Relaxed structures from a DFT study of the reaction N-ZrCl3* + NH3 → N-ZrCl2(NH2)* + HCl (co-reactant's ligand exchange; following N-H* + ZrCl4 → N-ZrCl3* + HCl; the grafted Zr is bonded to one N and three NH2 of the surface) on β-Si3N4(0001) with 6.0 NH2 and 6.0 NH per nm²

They can include metastable forms and reference structures, such as a clean host or a free molecule. Learned potentials proposed many of the starting structures, and made any amorphous part.

A slab (Cl3H44N69Si45Zr), relaxed in r2SCAN+rVV10 with the first 60 atoms held:
162
Lattice="13.1581 0 0 -6.5791 11.3953 0 0 0 25" pbc="T T F"
H 10.907 0.976 6
H 6.859 1.361 6
H 1.971 1.461 6
H 4.328 4.775 6
H 0.28 5.159 6
H 8.55 5.26 6
H -2.251 8.573 6
H 6.859 8.958 6
H 1.971 9.058 6
H 4.546 1.866 6.36
H -0.657 2.727 6.36
H 9.268 3.005 6.359
H -2.033 5.664 6.36
H 5.922 6.525 6.36
H 2.69 6.803 6.359
H 4.546 9.463 6.36
H -0.657 10.323 6.36
H -3.89 10.602 6.359
N 8.772 0 7.197
Si 10.487 0.212 7.197
Si 7.731 1.378 7.197
Si 1.52 2.207 7.197
N -0.203 2.392 7.197
N 4.609 2.426 7.197
N 8.752 2.779 7.197
N 2.193 3.798 7.197
Si 3.908 4.011 7.197
Si 1.152 5.177 7.197
Si 8.099 6.006 7.197
N -1.97 6.225 7.197
N 6.376 6.19 7.197
N 2.173 6.577 7.197
N -4.386 7.597 7.197
Si -2.672 7.809 7.197
Si 7.731 8.975 7.197
Si 1.52 9.804 7.197
N -0.203 9.989 7.197
N 4.609 10.023 7.197
N -4.406 10.375 7.197
N 4.386 0 8.649
N 10.985 1.02 8.649
N 1.97 1.372 8.649
N 6.782 1.406 8.649
Si 5.059 1.591 8.649
Si -1.152 2.42 8.649
Si 9.251 3.586 8.649
N -2.193 3.798 8.649
N 4.406 4.818 8.649
N 0.203 5.205 8.649
N 8.549 5.171 8.649
Si -1.52 5.39 8.649
Si 5.427 6.218 8.649
Si 2.672 7.384 8.649
N 4.386 7.597 8.649
N -2.173 8.617 8.649
N 1.97 8.969 8.649
N 6.782 9.003 8.649
Si 5.059 9.188 8.649
Si -1.152 10.017 8.649
Si -3.908 11.183 8.649
N 8.772 0.002 10.113
Si 10.493 0.202 10.1
Si 7.737 1.389 10.095
Si 1.503 2.21 10.102
N -0.223 2.402 10.095
N 4.614 2.413 10.094
N 8.753 2.795 10.102
N 2.191 3.798 10.124
Si 3.91 3.999 10.101
Si 1.155 5.184 10.104
Si 8.088 6.005 10.104
N -1.96 6.215 10.101
N 6.363 6.187 10.095
N 2.187 6.579 10.09
N -4.381 7.595 10.125
Si -2.662 7.803 10.101
Si 7.741 8.982 10.1
Si 1.506 9.81 10.08
N -0.219 9.992 10.109
N 4.622 10.011 10.097
N -4.4 10.389 10.098
N 10.987 1.01 11.548
N 6.781 1.395 11.545
Si 2.683 7.384 11.546
N 2.007 8.969 11.503
N 1.948 1.386 11.558
Si 5.062 1.585 11.554
Si -1.174 2.419 11.554
Si 9.229 3.599 11.574
N 4.414 4.793 11.556
N 0.213 5.22 11.559
N 8.528 5.177 11.562
Si -1.505 5.395 11.57
Si 5.425 6.194 11.56
N -2.18 8.622 11.554
N 6.802 9 11.554
Si 5.085 9.175 11.55
Si -1.145 10.013 11.6
Si -3.916 11.208 11.555
N 4.382 0.001 11.657
N 10.949 3.808 11.667
N 4.399 7.587 11.653
N -0.181 2.414 12.937
N 6.423 6.196 12.946
N 2.165 6.545 12.944
Si 1.557 9.815 12.918
N 4.6 10.061 12.93
N -4.426 10.334 12.934
Si 10.499 0.232 13.016
Si 7.719 1.318 12.989
Si 1.51 2.223 13.021
N 4.556 2.44 12.951
N 8.702 2.72 12.96
Si 3.894 4.023 13.023
Si 1.139 5.17 13.029
Si 8.117 6.002 13.03
N -1.991 6.287 12.954
Si -2.701 7.835 12.99
Si 7.716 8.964 13.025
N -0.142 9.964 12.984
N 2.219 11.384 13.092
N 2.19 3.804 13.154
N 8.761 7.6 13.156
H 4.077 1.806 13.594
H 9.459 2.674 13.644
H -0.53 3.065 13.639
H 2.925 6.478 13.621
H -2.368 5.654 13.659
H 6.048 6.822 13.655
H 4.433 9.448 13.718
H -3.88 10.597 13.746
N 6.711 1.118 14.417
N 2.025 1.428 14.444
H 5.888 1.714 14.401
N 4.313 4.934 14.426
N 0.164 5.076 14.446
N 8.701 5.202 14.437
N 10.859 1.099 14.453
H 1.674 8.072 14.541
N -2.195 8.67 14.471
N 6.758 8.919 14.463
N 1.795 9.075 14.468
H 8.391 4.262 14.632
H 5.29 5.075 14.634
H 1.649 0.544 14.743
H 11.811 1.334 14.685
H -0.387 5.881 14.707
H 6.233 9.745 14.711
H -2.982 9.116 14.933
H -1.89 7.955 15.138
H 2.467 9.416 15.142
Zr -0.343 10.12 15.081
H 2.315 1.981 15.234
H 10.315 0.844 15.269
H 7.229 1.316 15.273
H 0.664 4.742 15.259
H 3.801 4.687 15.262
H 8.746 5.758 15.279
H 7.24 8.555 15.274
Cl -2.264 11.263 16.096
Cl -0.226 8.096 16.588
Cl 1.304 11.07 16.763

A slab (Cl2H46N70Si45Zr), relaxed in r2SCAN+rVV10 with the first 60 atoms held:
164
Lattice="13.1581 0 0 -6.5791 11.3953 0 0 0 25" pbc="T T F"
H 10.907 0.976 6
H 6.859 1.361 6
H 1.971 1.461 6
H 4.328 4.775 6
H 0.28 5.159 6
H 8.55 5.26 6
H -2.251 8.573 6
H 6.859 8.958 6
H 1.971 9.058 6
H 4.546 1.866 6.36
H -0.657 2.727 6.36
H 9.268 3.005 6.359
H -2.033 5.664 6.36
H 5.922 6.525 6.36
H 2.69 6.803 6.359
H 4.546 9.463 6.36
H -0.657 10.323 6.36
H -3.89 10.602 6.359
N 8.772 0 7.197
Si 10.487 0.212 7.197
Si 7.731 1.378 7.197
Si 1.52 2.207 7.197
N -0.203 2.392 7.197
N 4.609 2.426 7.197
N 8.752 2.779 7.197
N 2.193 3.798 7.197
Si 3.908 4.011 7.197
Si 1.152 5.177 7.197
Si 8.099 6.006 7.197
N -1.97 6.225 7.197
N 6.376 6.19 7.197
N 2.173 6.577 7.197
N -4.386 7.597 7.197
Si -2.672 7.809 7.197
Si 7.731 8.975 7.197
Si 1.52 9.804 7.197
N -0.203 9.989 7.197
N 4.609 10.023 7.197
N -4.406 10.375 7.197
N 4.386 0 8.649
N 10.985 1.02 8.649
N 1.97 1.372 8.649
N 6.782 1.406 8.649
Si 5.059 1.591 8.649
Si -1.152 2.42 8.649
Si 9.251 3.586 8.649
N -2.193 3.798 8.649
N 4.406 4.818 8.649
N 0.203 5.205 8.649
N 8.549 5.171 8.649
Si -1.52 5.39 8.649
Si 5.427 6.218 8.649
Si 2.672 7.384 8.649
N 4.386 7.597 8.649
N -2.173 8.617 8.649
N 1.97 8.969 8.649
N 6.782 9.003 8.649
Si 5.059 9.188 8.649
Si -1.152 10.017 8.649
Si -3.908 11.183 8.649
N 8.771 0.003 10.113
Si 10.492 0.202 10.1
Si 7.736 1.389 10.097
Si 1.503 2.209 10.103
N -0.222 2.4 10.095
N 4.614 2.413 10.094
N 8.754 2.795 10.101
N 2.191 3.797 10.125
Si 3.91 3.998 10.101
Si 1.156 5.184 10.104
Si 8.088 6.005 10.104
N -1.959 6.216 10.1
N 6.362 6.186 10.095
N 2.187 6.58 10.091
N -4.383 7.595 10.126
Si -2.663 7.803 10.101
Si 7.741 8.984 10.1
Si 1.506 9.809 10.082
N -0.22 9.989 10.108
N 4.622 10.012 10.097
N -4.401 10.39 10.098
N 10.986 1.008 11.549
N 6.782 1.4 11.547
Si 2.684 7.388 11.546
N 2.01 8.973 11.507
Si 5.083 9.177 11.55
N 1.946 1.384 11.56
Si 5.063 1.583 11.554
Si -1.174 2.417 11.554
Si 9.231 3.599 11.572
N 4.413 4.795 11.557
N 0.216 5.219 11.56
N 8.528 5.176 11.561
Si -1.503 5.394 11.567
Si 5.424 6.195 11.559
N -2.186 8.621 11.553
N 6.801 9.004 11.554
Si -1.146 10.009 11.601
Si -3.915 11.207 11.556
N 4.382 0 11.655
N 10.951 3.807 11.664
N 4.399 7.588 11.654
N -0.18 2.414 12.937
N 4.554 2.44 12.949
N 6.422 6.199 12.946
N -1.989 6.285 12.948
N 2.166 6.548 12.945
Si 1.542 9.816 12.921
N 4.597 10.061 12.931
N -4.419 10.33 12.937
Si 10.492 0.231 13.016
Si 7.717 1.325 12.994
Si 1.511 2.222 13.024
N 8.71 2.721 12.956
Si 3.892 4.022 13.021
Si 1.141 5.173 13.031
Si 8.117 6.001 13.029
Si -2.703 7.831 12.99
Si 7.718 8.965 13.023
N -0.148 9.956 12.978
N 2.212 11.385 13.097
N 2.188 3.805 13.159
N 8.759 7.599 13.161
H 4.084 1.803 13.594
H 9.466 2.675 13.64
H -0.539 3.053 13.644
H 2.925 6.483 13.624
H 6.054 6.837 13.648
H -2.339 5.655 13.668
H 4.416 9.443 13.712
H -3.835 10.545 13.737
N 6.72 1.154 14.428
N 2.023 1.43 14.447
H 5.914 1.773 14.427
N 4.322 4.927 14.429
N 8.694 5.196 14.437
N 10.858 1.096 14.454
N 0.175 5.099 14.457
H 1.656 8.079 14.541
N -2.192 8.648 14.476
N 6.753 8.92 14.459
N 1.779 9.084 14.482
H 8.384 4.254 14.622
H 5.305 5.078 14.6
H 1.694 0.523 14.729
H 11.815 1.315 14.687
H -0.326 5.929 14.746
H 6.223 9.747 14.694
H -1.677 7.96 15.041
H -2.988 8.937 15.037
H 2.481 9.42 15.128
Zr -0.369 10.133 15.093
H 2.347 1.964 15.236
H 10.312 0.842 15.269
H 7.255 1.325 15.279
H 3.855 4.624 15.273
H 0.669 4.715 15.251
H 8.72 5.75 15.281
H 7.241 8.575 15.274
Cl -2.303 11.243 16.149
N -0.266 8.37 16.306
H 0.603 8.252 16.815
Cl 1.315 11.087 16.796
H -0.995 8.302 17.013

A slab (Cl2H46N70Si45Zr), relaxed in r2SCAN+rVV10 with the first 60 atoms held:
164
Lattice="13.1581 0 0 -6.5791 11.3953 0 0 0 25" pbc="T T F"
H 10.907 0.976 6
H 6.859 1.361 6
H 1.971 1.461 6
H 4.328 4.775 6
H 0.28 5.159 6
H 8.55 5.26 6
H -2.251 8.573 6
H 6.859 8.958 6
H 1.971 9.058 6
H 4.546 1.866 6.36
H -0.657 2.727 6.36
H 9.268 3.005 6.359
H -2.033 5.664 6.36
H 5.922 6.525 6.36
H 2.69 6.803 6.359
H 4.546 9.463 6.36
H -0.657 10.323 6.36
H -3.89 10.602 6.359
N 8.772 0 7.197
Si 10.487 0.212 7.197
Si 7.731 1.378 7.197
Si 1.52 2.207 7.197
N -0.203 2.392 7.197
N 4.609 2.426 7.197
N 8.752 2.779 7.197
N 2.193 3.798 7.197
Si 3.908 4.011 7.197
Si 1.152 5.177 7.197
Si 8.099 6.006 7.197
N -1.97 6.225 7.197
N 6.376 6.19 7.197
N 2.173 6.577 7.197
N -4.386 7.597 7.197
Si -2.672 7.809 7.197
Si 7.731 8.975 7.197
Si 1.52 9.804 7.197
N -0.203 9.989 7.197
N 4.609 10.023 7.197
N -4.406 10.375 7.197
N 4.386 0 8.649
N 10.985 1.02 8.649
N 1.97 1.372 8.649
N 6.782 1.406 8.649
Si 5.059 1.591 8.649
Si -1.152 2.42 8.649
Si 9.251 3.586 8.649
N -2.193 3.798 8.649
N 4.406 4.818 8.649
N 0.203 5.205 8.649
N 8.549 5.171 8.649
Si -1.52 5.39 8.649
Si 5.427 6.218 8.649
Si 2.672 7.384 8.649
N 4.386 7.597 8.649
N -2.173 8.617 8.649
N 1.97 8.969 8.649
N 6.782 9.003 8.649
Si 5.059 9.188 8.649
Si -1.152 10.017 8.649
Si -3.908 11.183 8.649
N 8.775 0.004 10.113
Si 10.495 0.203 10.1
Si 7.738 1.389 10.099
Si 1.508 2.209 10.108
N -0.219 2.403 10.098
N 4.615 2.413 10.099
N 8.757 2.795 10.1
N 2.191 3.799 10.125
Si 3.911 3.999 10.103
Si 1.155 5.186 10.103
Si 8.085 6.005 10.1
N -1.958 6.22 10.103
N 6.36 6.179 10.096
N 2.185 6.581 10.092
N -4.385 7.593 10.116
Si -2.669 7.804 10.095
Si 7.736 8.978 10.096
Si 1.508 9.81 10.082
N -0.217 9.991 10.103
N 4.618 10.011 10.095
N -4.402 10.384 10.098
N 10.997 1.013 11.548
Si 2.675 7.39 11.548
N -2.199 8.632 11.543
N 2.004 8.974 11.509
N 6.784 8.958 11.535
Si 5.076 9.166 11.542
N 1.958 1.389 11.571
N 6.788 1.398 11.552
Si 5.068 1.576 11.555
Si -1.17 2.427 11.558
Si 9.237 3.605 11.567
N 4.414 4.787 11.563
N 0.215 5.23 11.562
N 8.531 5.179 11.557
Si -1.503 5.411 11.578
Si 5.421 6.192 11.561
Si -1.144 10.013 11.593
Si -3.917 11.197 11.559
N -2.197 11.394 11.639
N -2.202 3.821 11.67
N 4.389 7.581 11.652
N 8.723 2.728 12.948
Si 1.529 9.822 12.923
N 4.602 10.057 12.924
N -4.461 10.349 12.941
Si 10.495 0.226 13.007
Si 7.733 1.332 12.997
Si 1.506 2.231 13.026
N -0.185 2.44 12.953
N 4.572 2.438 12.954
Si 3.9 4.016 13.03
Si 1.152 5.173 13.023
Si 8.112 6.008 13.018
N 6.416 6.194 12.95
N -1.988 6.306 12.977
N 2.167 6.551 12.951
Si -2.705 7.854 12.984
Si 7.703 8.966 13.006
N -0.16 9.958 12.975
N 2.197 3.806 13.142
N 8.757 7.604 13.141
N 2.219 11.383 13.084
H 9.478 2.676 13.632
H -0.512 3.148 13.612
H 2.928 6.489 13.628
H 6.057 6.845 13.646
H 4.337 1.807 13.714
H -2.417 5.67 13.652
H 4.39 9.436 13.695
H -4.635 11.035 13.694
H -2.942 9.695 14.184
N 10.856 1.102 14.441
N 4.321 4.908 14.445
N 0.165 5.076 14.437
N 8.706 5.206 14.427
N -2.309 8.902 14.368
N 6.739 8.919 14.442
N 6.826 1.146 14.475
N 1.791 1.313 14.457
N 1.782 9.095 14.48
H 11.801 1.393 14.629
H 6.07 1.796 14.647
H 8.401 4.256 14.585
H 5.303 5.076 14.612
H -0.431 5.867 14.63
H 1.662 8.094 14.567
H 6.194 9.742 14.654
H 2.665 1.267 14.967
H 1.021 1.274 15.109
H 2.46 9.449 15.14
Zr -0.398 10.052 15.115
H -2.674 8.503 15.231
H 10.357 0.825 15.277
H 7.439 1.169 15.289
H 3.864 4.582 15.286
H 0.673 4.802 15.268
H 8.655 5.748 15.278
H 7.264 8.638 15.26
Cl 4.35 0.12 16.032
H -1.011 7.505 16.216
N -0.511 8.377 16.327
Cl 1.207 10.886 16.924
H 0.052 8.325 17.167

A slab (Cl2H46N70Si45Zr), relaxed in r2SCAN+rVV10 with the first 60 atoms held:
164
Lattice="13.1581 0 0 -6.5791 11.3953 0 0 0 25" pbc="T T F"
H 10.907 0.976 6
H 6.859 1.361 6
H 1.971 1.461 6
H 4.328 4.775 6
H 0.28 5.159 6
H 8.55 5.26 6
H -2.251 8.573 6
H 6.859 8.958 6
H 1.971 9.058 6
H 4.546 1.866 6.36
H -0.657 2.727 6.36
H 9.268 3.005 6.359
H -2.033 5.664 6.36
H 5.922 6.525 6.36
H 2.69 6.803 6.359
H 4.546 9.463 6.36
H -0.657 10.323 6.36
H -3.89 10.602 6.359
N 8.772 0 7.197
Si 10.487 0.212 7.197
Si 7.731 1.378 7.197
Si 1.52 2.207 7.197
N -0.203 2.392 7.197
N 4.609 2.426 7.197
N 8.752 2.779 7.197
N 2.193 3.798 7.197
Si 3.908 4.011 7.197
Si 1.152 5.177 7.197
Si 8.099 6.006 7.197
N -1.97 6.225 7.197
N 6.376 6.19 7.197
N 2.173 6.577 7.197
N -4.386 7.597 7.197
Si -2.672 7.809 7.197
Si 7.731 8.975 7.197
Si 1.52 9.804 7.197
N -0.203 9.989 7.197
N 4.609 10.023 7.197
N -4.406 10.375 7.197
N 4.386 0 8.649
N 10.985 1.02 8.649
N 1.97 1.372 8.649
N 6.782 1.406 8.649
Si 5.059 1.591 8.649
Si -1.152 2.42 8.649
Si 9.251 3.586 8.649
N -2.193 3.798 8.649
N 4.406 4.818 8.649
N 0.203 5.205 8.649
N 8.549 5.171 8.649
Si -1.52 5.39 8.649
Si 5.427 6.218 8.649
Si 2.672 7.384 8.649
N 4.386 7.597 8.649
N -2.173 8.617 8.649
N 1.97 8.969 8.649
N 6.782 9.003 8.649
Si 5.059 9.188 8.649
Si -1.152 10.017 8.649
Si -3.908 11.183 8.649
N 8.772 0.001 10.115
Si 10.492 0.2 10.102
Si 7.737 1.388 10.094
Si 1.502 2.209 10.101
N -0.223 2.396 10.098
N 4.611 2.415 10.09
N 8.755 2.793 10.098
N 2.191 3.798 10.128
Si 3.91 4.001 10.101
Si 1.156 5.186 10.103
Si 8.089 6.005 10.104
N -1.961 6.213 10.099
N 6.363 6.189 10.095
N 2.188 6.581 10.092
N -4.38 7.596 10.128
Si -2.66 7.804 10.104
Si 7.741 8.982 10.101
Si 1.503 9.808 10.087
N -0.221 9.995 10.106
N 4.622 10.01 10.098
N -4.402 10.389 10.097
N 6.779 1.407 11.538
Si 5.061 1.585 11.545
Si 2.68 7.391 11.547
N 1.991 8.969 11.517
N 4.377 0.005 11.647
N 10.99 1 11.555
N 1.947 1.381 11.56
Si -1.174 2.408 11.558
Si 9.23 3.594 11.571
N 4.414 4.798 11.556
N 0.212 5.217 11.558
N 8.529 5.173 11.56
Si -1.507 5.383 11.561
Si 5.424 6.2 11.559
N -2.171 8.617 11.559
N 6.805 9.01 11.558
Si 5.085 9.179 11.555
Si -1.142 10.02 11.603
Si -3.914 11.203 11.553
N 10.951 3.797 11.661
N 4.398 7.591 11.653
N -0.178 2.413 12.944
N 4.539 2.442 12.937
N 6.426 6.206 12.944
N -2.001 6.259 12.947
N 2.171 6.536 12.938
Si 1.525 9.806 12.944
N 4.595 10.056 12.94
N -4.412 10.333 12.942
Si 10.487 0.225 13.024
Si 7.717 1.315 12.983
Si 1.514 2.223 13.012
N 8.711 2.711 12.952
Si 3.89 4.03 13.019
Si 1.138 5.172 13.026
Si 8.12 6.004 13.026
Si -2.685 7.819 12.995
Si 7.726 8.962 13.026
N -0.157 10.019 12.982
N 2.208 11.375 13.107
N 2.186 3.804 13.168
N -4.387 7.599 13.158
H 4.038 1.813 13.564
H 9.471 2.654 13.633
H -0.524 3.075 13.638
H -2.42 5.627 13.63
H 2.922 6.487 13.627
H 6.064 6.853 13.641
H 4.349 9.427 13.695
H -3.798 10.52 13.729
H 5.883 1.817 14.321
N 6.68 1.188 14.394
N 4.329 4.927 14.425
N 0.159 5.088 14.443
N 8.703 5.194 14.429
N 10.844 1.103 14.455
N 2.055 1.417 14.451
N -2.131 8.601 14.474
N 6.759 8.904 14.455
N 1.764 9.045 14.483
H 8.403 4.248 14.609
H 5.311 5.096 14.585
H -0.48 5.848 14.625
H 1.632 8.044 14.552
H 1.634 0.522 14.66
H 11.796 1.333 14.693
H 6.181 9.699 14.681
H -2.886 9.04 14.992
H -1.769 7.891 15.112
Zr -0.402 10.26 15.108
H 2.413 9.391 15.176
H 10.29 0.85 15.266
H 7.188 1.399 15.253
H 1.993 2.017 15.265
H 3.871 4.631 15.276
H 0.668 4.86 15.286
H 8.742 5.741 15.276
H 7.23 8.553 15.278
H 3.998 0.623 15.507
N -2.081 11.204 15.843
H -2.466 10.939 16.743
Cl 1.416 11.216 16.679
Cl -0.406 8.448 16.859

A slab (Cl2H46N70Si45Zr), relaxed in r2SCAN+rVV10 with the first 60 atoms held:
164
Lattice="13.1581 0 0 -6.5791 11.3953 0 0 0 25" pbc="T T F"
H 10.907 0.976 6
H 6.859 1.361 6
H 1.971 1.461 6
H 4.328 4.775 6
H 0.28 5.159 6
H 8.55 5.26 6
H -2.251 8.573 6
H 6.859 8.958 6
H 1.971 9.058 6
H 4.546 1.866 6.36
H -0.657 2.727 6.36
H 9.268 3.005 6.359
H -2.033 5.664 6.36
H 5.922 6.525 6.36
H 2.69 6.803 6.359
H 4.546 9.463 6.36
H -0.657 10.323 6.36
H -3.89 10.602 6.359
N 8.772 0 7.197
Si 10.487 0.212 7.197
Si 7.731 1.378 7.197
Si 1.52 2.207 7.197
N -0.203 2.392 7.197
N 4.609 2.426 7.197
N 8.752 2.779 7.197
N 2.193 3.798 7.197
Si 3.908 4.011 7.197
Si 1.152 5.177 7.197
Si 8.099 6.006 7.197
N -1.97 6.225 7.197
N 6.376 6.19 7.197
N 2.173 6.577 7.197
N -4.386 7.597 7.197
Si -2.672 7.809 7.197
Si 7.731 8.975 7.197
Si 1.52 9.804 7.197
N -0.203 9.989 7.197
N 4.609 10.023 7.197
N -4.406 10.375 7.197
N 4.386 0 8.649
N 10.985 1.02 8.649
N 1.97 1.372 8.649
N 6.782 1.406 8.649
Si 5.059 1.591 8.649
Si -1.152 2.42 8.649
Si 9.251 3.586 8.649
N -2.193 3.798 8.649
N 4.406 4.818 8.649
N 0.203 5.205 8.649
N 8.549 5.171 8.649
Si -1.52 5.39 8.649
Si 5.427 6.218 8.649
Si 2.672 7.384 8.649
N 4.386 7.597 8.649
N -2.173 8.617 8.649
N 1.97 8.969 8.649
N 6.782 9.003 8.649
Si 5.059 9.188 8.649
Si -1.152 10.017 8.649
Si -3.908 11.183 8.649
N 8.773 0.002 10.112
Si 10.493 0.202 10.099
Si 7.738 1.388 10.095
Si 1.505 2.211 10.1
N -0.22 2.401 10.095
N 4.613 2.412 10.096
N 8.757 2.793 10.099
N 2.191 3.799 10.127
Si 3.911 3.998 10.102
Si 1.155 5.187 10.105
Si 8.086 6.005 10.103
N -1.957 6.216 10.101
N 6.36 6.185 10.096
N 2.185 6.583 10.093
N -4.383 7.594 10.122
Si -2.664 7.803 10.099
Si 7.739 8.98 10.098
Si 1.506 9.808 10.088
N -0.22 9.991 10.109
N 4.619 10.011 10.095
N -4.403 10.387 10.095
N 10.997 1.009 11.547
N 6.784 1.398 11.543
N -2.191 8.624 11.549
N 2 8.975 11.518
N 6.794 8.994 11.546
Si 5.078 9.174 11.548
Si -3.913 11.201 11.548
N 1.956 1.384 11.555
Si 5.066 1.581 11.555
Si -1.169 2.42 11.555
Si 9.236 3.601 11.568
N 4.41 4.792 11.559
N 0.216 5.216 11.563
N 8.529 5.175 11.558
Si -1.502 5.4 11.572
Si 5.419 6.195 11.56
Si 2.675 7.391 11.552
Si -1.143 10.007 11.606
N 10.956 3.81 11.667
N 4.392 7.587 11.655
N -2.197 11.394 11.661
N -0.172 2.417 12.942
N 6.417 6.189 12.946
N 2.16 6.545 12.946
Si 1.539 9.815 12.946
N 4.604 10.06 12.933
N -4.448 10.331 12.922
Si 10.496 0.23 13.01
Si 7.731 1.325 12.984
Si 1.521 2.219 13.01
N 4.563 2.442 12.952
N 8.715 2.725 12.95
Si 3.898 4.023 13.028
Si 1.141 5.17 13.034
Si 8.112 5.996 13.025
N -1.991 6.295 12.954
Si -2.715 7.839 12.984
Si 7.702 8.954 13.016
N -0.155 9.961 12.992
N 8.749 7.595 13.145
N 2.221 11.386 13.086
N 2.194 3.798 13.172
H 4.134 1.806 13.622
H 9.47 2.678 13.635
H -0.509 3.093 13.627
H 2.901 6.515 13.645
H -2.363 5.663 13.663
H 6.05 6.825 13.65
H 4.333 9.431 13.68
H -3.914 10.591 13.739
N 6.76 1.14 14.425
N 10.861 1.107 14.443
N 4.326 4.923 14.436
N 0.16 5.072 14.448
N 8.697 5.199 14.433
N 2.017 1.373 14.452
H 5.956 1.757 14.469
N -2.247 8.697 14.457
N 6.751 8.903 14.454
N 1.85 9.126 14.498
H 8.394 4.257 14.627
H 5.306 5.078 14.619
H 1.444 0.572 14.687
H 11.812 1.362 14.659
H -0.385 5.886 14.699
H 1.695 8.146 14.689
H 6.16 9.687 14.684
H -3.048 9.088 14.942
H -1.878 8.004 15.12
Zr -0.443 10.162 15.102
H 2.478 9.544 15.169
H 10.331 0.859 15.268
H 7.311 1.274 15.273
H 2.055 1.991 15.254
H 3.837 4.653 15.279
H 0.677 4.774 15.266
H 8.748 5.756 15.274
H 7.212 8.536 15.274
H 3.677 0.131 15.455
N -2.058 11.166 15.889
Cl -0.248 8.031 16.528
H 4.68 0.298 16.742
Cl 1.087 11.09 16.914

A slab (Cl3H47N70Si45Zr), relaxed in r2SCAN+rVV10 with the first 60 atoms held:
166
Lattice="13.1581 0 0 -6.5791 11.3953 0 0 0 25" pbc="T T F"
H 10.907 0.976 6
H 6.859 1.361 6
H 1.971 1.461 6
H 4.328 4.775 6
H 0.28 5.159 6
H 8.55 5.26 6
H -2.251 8.573 6
H 6.859 8.958 6
H 1.971 9.058 6
H 4.546 1.866 6.36
H -0.657 2.727 6.36
H 9.268 3.005 6.359
H -2.033 5.664 6.36
H 5.922 6.525 6.36
H 2.69 6.803 6.359
H 4.546 9.463 6.36
H -0.657 10.323 6.36
H -3.89 10.602 6.359
N 8.772 0 7.197
Si 10.487 0.212 7.197
Si 7.731 1.378 7.197
Si 1.52 2.207 7.197
N -0.203 2.392 7.197
N 4.609 2.426 7.197
N 8.752 2.779 7.197
N 2.193 3.798 7.197
Si 3.908 4.011 7.197
Si 1.152 5.177 7.197
Si 8.099 6.006 7.197
N -1.97 6.225 7.197
N 6.376 6.19 7.197
N 2.173 6.577 7.197
N -4.386 7.597 7.197
Si -2.672 7.809 7.197
Si 7.731 8.975 7.197
Si 1.52 9.804 7.197
N -0.203 9.989 7.197
N 4.609 10.023 7.197
N -4.406 10.375 7.197
N 4.386 0 8.649
N 10.985 1.02 8.649
N 1.97 1.372 8.649
N 6.782 1.406 8.649
Si 5.059 1.591 8.649
Si -1.152 2.42 8.649
Si 9.251 3.586 8.649
N -2.193 3.798 8.649
N 4.406 4.818 8.649
N 0.203 5.205 8.649
N 8.549 5.171 8.649
Si -1.52 5.39 8.649
Si 5.427 6.218 8.649
Si 2.672 7.384 8.649
N 4.386 7.597 8.649
N -2.173 8.617 8.649
N 1.97 8.969 8.649
N 6.782 9.003 8.649
Si 5.059 9.188 8.649
Si -1.152 10.017 8.649
Si -3.908 11.183 8.649
N 8.772 0.002 10.114
Si 10.493 0.201 10.101
Si 7.737 1.389 10.095
Si 1.502 2.21 10.103
N -0.224 2.4 10.096
N 4.615 2.415 10.093
N 8.753 2.794 10.102
N 2.191 3.798 10.125
Si 3.911 4 10.102
Si 1.155 5.184 10.104
Si 8.088 6.005 10.104
N -1.961 6.214 10.099
N 6.363 6.187 10.095
N 2.187 6.58 10.091
N -4.381 7.595 10.122
Si -2.663 7.802 10.098
Si 7.741 8.983 10.101
Si 1.507 9.81 10.081
N -0.217 9.996 10.106
N 4.62 10.01 10.099
N -4.4 10.389 10.098
N 6.781 1.396 11.544
Si 2.684 7.384 11.547
N -2.174 8.623 11.545
N 2.003 8.969 11.508
N 10.985 1.007 11.551
N 1.947 1.386 11.558
Si 5.062 1.586 11.552
Si -1.176 2.417 11.555
Si 9.227 3.599 11.575
N 4.415 4.795 11.558
N 0.213 5.218 11.559
N 8.528 5.175 11.562
Si -1.506 5.392 11.568
Si 5.426 6.196 11.562
N 6.802 9.004 11.556
Si 5.086 9.175 11.552
Si -1.148 10.017 11.593
Si -3.917 11.208 11.555
N 4.381 0.004 11.652
N 10.947 3.805 11.667
N 4.398 7.587 11.654
N -0.182 2.412 12.937
N 6.425 6.202 12.949
N -1.989 6.287 12.95
N 2.164 6.544 12.944
Si 1.548 9.814 12.921
N 4.6 10.058 12.935
N -4.418 10.333 12.934
Si 10.498 0.228 13.021
Si 7.718 1.318 12.989
Si 1.509 2.222 13.022
N 4.552 2.439 12.95
N 8.699 2.722 12.963
Si 3.893 4.024 13.023
Si 1.138 5.168 13.029
Si 8.12 6.008 13.028
Si -2.699 7.837 12.98
Si 7.72 8.966 13.028
N -0.15 9.975 12.981
N -4.39 7.603 13.134
N 2.216 11.381 13.1
N 2.189 3.804 13.158
H 4.067 1.804 13.587
H -0.533 3.059 13.642
H 2.923 6.478 13.624
H 9.453 2.68 13.65
H -2.382 5.66 13.652
H 6.066 6.845 13.652
H 4.455 9.449 13.731
H -3.85 10.564 13.741
N 6.699 1.122 14.413
N 2.023 1.427 14.444
H 5.88 1.725 14.385
N 4.319 4.931 14.426
N 0.165 5.078 14.447
N 8.71 5.227 14.445
N 10.857 1.098 14.457
H 1.627 8.055 14.517
N -2.185 8.666 14.461
N 6.79 8.901 14.48
N 1.748 9.061 14.477
H 5.3 5.1 14.599
H 1.67 0.53 14.729
H 11.811 1.323 14.69
H 8.39 4.297 14.665
H -0.413 5.868 14.694
H 6.257 9.724 14.725
H -3.005 8.955 14.995
H -1.787 7.935 15.06
Zr -0.366 10.146 15.07
H 2.318 1.973 15.237
H 2.432 9.375 15.153
H 10.313 0.838 15.271
H 7.214 1.325 15.27
H 3.849 4.644 15.274
H 0.667 4.761 15.266
H 8.734 5.818 15.266
H 7.362 8.611 15.271
Cl -2.268 11.314 16.108
Cl -0.304 8.161 16.666
Cl 1.306 11.081 16.749
N -4.103 8.475 17.006
H -3.241 7.989 17.241
H -3.888 9.457 17.164
H 8.383 8.213 17.718
